Relaxed crystal structures

Ca2Pt9B4 (P-3m1), relaxed in r2SCAN:
{"group": "P-3m1", "cell": {"a": 5.646, "c": 8.466}, "sites": [["Ca", "2c", 0, 0, 0.1995], ["Pt", "3e", 0.5, 0, 0], ["Pt", "6i", 0.5013, 0.4987, 0.3339], ["B", "2d", "1/3", "2/3", 0.1601], ["B", "2d", "1/3", "2/3", 0.4951]]}

Ca2Ir9B6 (R-3m), relaxed in r2SCAN:
{"group": "R-3m", "cell": {"a": 9.77, "c": 8.525}, "sites": [["Ca", "6c", 0, 0, 0.2018], ["Ir", "9e", 0.5, 0, 0], ["Ir", "18h", 0.1645, 0.329, 0.0025], ["B", "18g", 0.3337, 0, 0.5]]}

Ca2Pt9B5 (Cm), relaxed in r2SCAN:
{"group": "Cm", "cell": {"a": 10.524, "b": 5.604, "c": 8.283, "beta": 89.83}, "sites": [["Ca", "2a", 0, 0, 0.21], ["Ca", "2a", 0.0018, 0, 0.7859], ["Pt", "2a", 0.501, 0, 0.0056], ["Pt", "4b", 0.2529, 0.2477, -0.0031], ["Pt", "2a", 0.5052, 0, 0.3422], ["Pt", "4b", 0.2507, 0.2502, 0.332], ["Pt", "2a", 0.4987, 0, 0.6702], ["Pt", "4b", 0.2526, 0.2471, 0.6647], ["B", "2a", 0.3428, 0, 0.1642], ["B", "2a", 0.343, 0, 0.5029], ["B", "2a", 0.6635, 0, 0.8324], ["B", "2a", 0.6611, 0, 0.5155], ["B", "2a", 0.6644, 0, 0.1537]]}

Ca2Pt6B3 (P-6m2), relaxed in r2SCAN:
{"group": "P-6m2", "cell": {"a": 5.446, "c": 6.345}, "sites": [["Ca", "1a", 0, 0, 0], ["Ca", "1b", 0, 0, 0.5], ["Pt", "6n", 0.5001, 0.4999, 0.2503], ["B", "1c", "1/3", "2/3", 0], ["B", "1d", "1/3", "2/3", 0.5], ["B", "1f", "2/3", "1/3", 0.5]]}

ThPt6B3 (P-6m2), relaxed in r2SCAN:
{"group": "P-6m2", "cell": {"a": 5.49, "c": 6.123}, "sites": [["Th", "1a", 0, 0, 0], ["Pt", "6n", 0.5, 0.5, 0.2563], ["B", "1c", "1/3", "2/3", 0], ["B", "1d", "1/3", "2/3", 0.5], ["B", "1f", "2/3", "1/3", 0.5]]}

Ca2Pd9B5 (P3m1), relaxed in PBE:
{"group": "P3m1", "cell": {"a": 5.801, "c": 8.398}, "sites": [["Ca", "1a", 0, 0, 0.21], ["Ca", "1a", 0, 0, 0.7854], ["Pd", "3d", 0.5008, 0.4992, 0.0032], ["Pd", "3d", 0.5, 0.5, 0.3369], ["Pd", "3d", 0.5002, 0.4998, 0.6649], ["B", "1b", "1/3", "2/3", 0.1604], ["B", "1b", "1/3", "2/3", 0.5086], ["B", "1c", "2/3", "1/3", 0.8341], ["B", "1c", "2/3", "1/3", 0.5097], ["B", "1c", "2/3", "1/3", 0.1606]]}

CaPt6B2 (Cmcm), relaxed in PBE:
{"group": "Cmcm", "cell": {"a": 9.843, "b": 11.198, "c": 5.562}, "sites": [["Ca", "4c", 0, 0.6205, 0.25], ["Pt", "8e", 0.2423, 0, 0], ["Pt", "8f", 0, 0.139, -0.0084], ["Pt", "8d", 0.25, 0.25, 0], ["B", "8g", 0.1589, 0.1261, 0.25]]}

CaPt6B3 (P-3m1), relaxed in r2SCAN:
{"group": "P-3m1", "cell": {"a": 5.687, "c": 11.218}, "sites": [["Ca", "2c", 0, 0, 0.3479], ["Pt", "3e", 0.5, 0, 0], ["Pt", "6i", 0.5004, 0.4996, 0.2491], ["Pt", "3f", 0.5, 0, 0.5], ["B", "2d", "1/3", "2/3", 0.1307], ["B", "2d", "1/3", "2/3", 0.8707], ["B", "2d", "1/3", "2/3", 0.3822]]}

Ca2Pt9B5 (P-6m2), relaxed in r2SCAN:
{"group": "P-6m2", "cell": {"a": 5.827, "c": 8.289}, "sites": [["Ca", "2g", 0, 0, 0.218], ["Pt", "3j", 0.5006, 0.4994, 0], ["Pt", "6n", 0.4985, 0.5015, 0.3361], ["B", "2h", "1/3", "2/3", 0.1723], ["B", "2i", "2/3", "1/3", 0.1802], ["B", "1f", "2/3", "1/3", 0.5]]}

CaPt6B3 (P3m1), relaxed in r2SCAN:
{"group": "P3m1", "cell": {"a": 5.703, "c": 11.144}, "sites": [["Ca", "1a", 0, 0, 0.127], ["Ca", "1a", 0, 0, 0.6069], ["Pt", "3d", 0.5, 0.5, -0.0058], ["Pt", "3d", 0.5004, 0.4996, 0.2479], ["Pt", "3d", 0.5008, 0.4992, 0.493], ["Pt", "3d", 0.4995, 0.5005, 0.7435], ["B", "1b", "1/3", "2/3", 0.1281], ["B", "1b", "1/3", "2/3", 0.8627], ["B", "1b", "1/3", "2/3", 0.3785], ["B", "1c", "2/3", "1/3", 0.861], ["B", "1c", "2/3", "1/3", 0.1269], ["B", "1c", "2/3", "1/3", 0.6114]]}
